Relaxed structures: ScTe4

The outermost plane of Te on both faces of a (100) film of ScTe4 was replaced by S or Se. The film has 20 atoms in its cell. They relaxed, at the in-plane lattice that an earlier step gave it.

A (100) film of ScTe4, about 13 Å thick, relaxed in PBEsol (Quantum ESPRESSO):
20
Lattice="6.3045 0 0 0 7.594 0 0 0 23.4983" pbc="T T F"
Te 5.494 0 6.666
Te 0.81 3.797 6.666
Te 1.868 0 7.584
Te 4.436 3.797 7.584
Sc 0 1.898 8.814
Sc 0 5.695 8.814
Te 4.275 0 9.667
Te 2.029 3.797 9.667
Te 1.172 0 10.918
Te 5.133 3.797 10.918
Te 5.133 0 12.58
Te 1.172 3.797 12.58
Te 2.029 0 13.831
Te 4.275 3.797 13.831
Sc 0 1.898 14.684
Sc 0 5.695 14.684
Te 4.436 0 15.914
Te 1.868 3.797 15.914
Te 0.81 0 16.832
Te 5.494 3.797 16.832

A (100) film of ScTe4, about 13 Å thick, relaxed in LDA+SOC (our DFT code):
20
Lattice="6.3045 0 0 0 7.594 0 0 0 23.4983" pbc="T T F"
Te 5.491 0 6.722
Te 0.813 3.797 6.722
Te 1.865 0 7.622
Te 4.44 3.797 7.622
Sc 0 1.898 8.836
Sc 0 5.695 8.836
Te 4.276 0 9.666
Te 2.028 3.797 9.666
Te 1.154 0 10.907
Te 5.151 3.797 10.907
Te 5.151 0 12.591
Te 1.154 3.797 12.591
Te 2.028 0 13.833
Te 4.276 3.797 13.833
Sc 0 1.898 14.662
Sc 0 5.695 14.662
Te 4.44 0 15.876
Te 1.865 3.797 15.876
Te 0.813 0 16.776
Te 5.491 3.797 16.776

A (100) film of ScTe4, about 13 Å thick, relaxed in r2SCAN (our DFT code):
20
Lattice="6.3045 0 0 0 7.594 0 0 0 23.4983" pbc="T T F"
Te 5.529 0 6.527
Te 0.776 3.797 6.527
Te 1.835 0 7.448
Te 4.47 3.797 7.448
Sc 0 1.898 8.725
Sc 0 5.695 8.725
Te 4.294 0 9.655
Te 2.011 3.797 9.655
Te 1.175 0 10.977
Te 5.129 3.797 10.977
Te 5.129 0 12.521
Te 1.175 3.797 12.521
Te 2.011 0 13.843
Te 4.294 3.797 13.843
Sc 0 1.898 14.773
Sc 0 5.695 14.773
Te 4.47 0 16.05
Te 1.835 3.797 16.05
Te 0.776 0 16.972
Te 5.529 3.797 16.972

A (100) film of ScTe4, about 13 Å thick, with S for the outermost Te, relaxed in PBEsol (Quantum ESPRESSO):
20
Lattice="6.3045 0 0 0 7.594 0 0 0 23.1767" pbc="T T F"
S 5.915 0 6.827
S 0.39 3.797 6.827
Te 2.031 0 7.507
Te 4.273 3.797 7.507
Sc 0 1.898 8.491
Sc 0 5.695 8.491
Te 4.276 0 9.614
Te 2.029 3.797 9.614
Te 1.144 0 10.646
Te 5.161 3.797 10.646
Te 5.161 0 12.531
Te 1.144 3.797 12.531
Te 2.029 0 13.563
Te 4.276 3.797 13.563
Sc 0 1.898 14.686
Sc 0 5.695 14.686
Te 4.273 0 15.669
Te 2.031 3.797 15.669
S 0.39 0 16.35
S 5.915 3.797 16.35

A (100) film of ScTe4, about 13 Å thick, with S for the outermost Te, relaxed in LDA+SOC (our DFT code):
20
Lattice="6.3045 0 0 0 7.594 0 0 0 23.1767" pbc="T T F"
S 5.901 0 6.897
S 0.404 3.797 6.897
Te 2.012 0 7.532
Te 4.293 3.797 7.532
Sc 0 1.898 8.529
Sc 0 5.695 8.529
Te 4.274 0 9.612
Te 2.031 3.797 9.612
Te 1.138 0 10.652
Te 5.166 3.797 10.652
Te 5.166 0 12.524
Te 1.138 3.797 12.524
Te 2.031 0 13.564
Te 4.274 3.797 13.564
Sc 0 1.898 14.648
Sc 0 5.695 14.648
Te 4.293 0 15.645
Te 2.012 3.797 15.645
S 0.404 0 16.28
S 5.901 3.797 16.28

A (100) film of ScTe4, about 13 Å thick, with S for the outermost Te, relaxed in r2SCAN (our DFT code):
20
Lattice="6.3045 0 0 0 7.594 0 0 0 23.1767" pbc="T T F"
S 5.911 0 6.7
S 0.393 3.797 6.7
Te 1.965 0 7.351
Te 4.34 3.797 7.351
Sc 0 1.898 8.442
Sc 0 5.695 8.442
Te 4.287 0 9.587
Te 2.017 3.797 9.587
Te 1.148 0 10.758
Te 5.156 3.797 10.758
Te 5.156 0 12.418
Te 1.148 3.797 12.418
Te 2.017 0 13.59
Te 4.287 3.797 13.59
Sc 0 1.898 14.735
Sc 0 5.695 14.735
Te 4.34 0 15.826
Te 1.965 3.797 15.826
S 0.393 0 16.476
S 5.911 3.797 16.476

A (100) film of ScTe4, about 13 Å thick, with Se for the outermost Te, relaxed in PBEsol (Quantum ESPRESSO):
20
Lattice="6.3045 0 0 0 7.594 0 0 0 23.1767" pbc="T T F"
Se 5.762 0 6.71
Se 0.542 3.797 6.71
Te 1.982 0 7.487
Te 4.322 3.797 7.487
Sc 0 1.898 8.559
Sc 0 5.695 8.559
Te 4.271 0 9.591
Te 2.034 3.797 9.591
Te 1.158 0 10.679
Te 5.147 3.797 10.679
Te 5.147 0 12.498
Te 1.158 3.797 12.498
Te 2.034 0 13.585
Te 4.271 3.797 13.585
Sc 0 1.898 14.618
Sc 0 5.695 14.618
Te 4.322 0 15.69
Te 1.982 3.797 15.69
Se 0.542 0 16.466
Se 5.762 3.797 16.466

A (100) film of ScTe4, about 13 Å thick, with Se for the outermost Te, relaxed in LDA+SOC (our DFT code):
20
Lattice="6.3045 0 0 0 7.594 0 0 0 23.1767" pbc="T T F"
Se 5.742 0 6.78
Se 0.562 3.797 6.78
Te 1.97 0 7.516
Te 4.334 3.797 7.516
Sc 0 1.898 8.587
Sc 0 5.695 8.587
Te 4.268 0 9.588
Te 2.037 3.797 9.588
Te 1.144 0 10.674
Te 5.161 3.797 10.674
Te 5.161 0 12.503
Te 1.144 3.797 12.503
Te 2.037 0 13.589
Te 4.268 3.797 13.589
Sc 0 1.898 14.59
Sc 0 5.695 14.59
Te 4.334 0 15.661
Te 1.97 3.797 15.661
Se 0.562 0 16.397
Se 5.742 3.797 16.397

A (100) film of ScTe4, about 13 Å thick, with Se for the outermost Te, relaxed in r2SCAN (our DFT code):
20
Lattice="6.3045 0 0 0 7.594 0 0 0 23.1767" pbc="T T F"
Se 5.777 0 6.555
Se 0.528 3.797 6.555
Te 1.923 0 7.329
Te 4.382 3.797 7.329
Sc 0 1.898 8.484
Sc 0 5.695 8.484
Te 4.294 0 9.563
Te 2.01 3.797 9.563
Te 1.162 0 10.786
Te 5.142 3.797 10.786
Te 5.142 0 12.39
Te 1.162 3.797 12.39
Te 2.01 0 13.614
Te 4.294 3.797 13.614
Sc 0 1.898 14.692
Sc 0 5.695 14.692
Te 4.382 0 15.847
Te 1.923 3.797 15.847
Se 0.528 0 16.621
Se 5.777 3.797 16.621
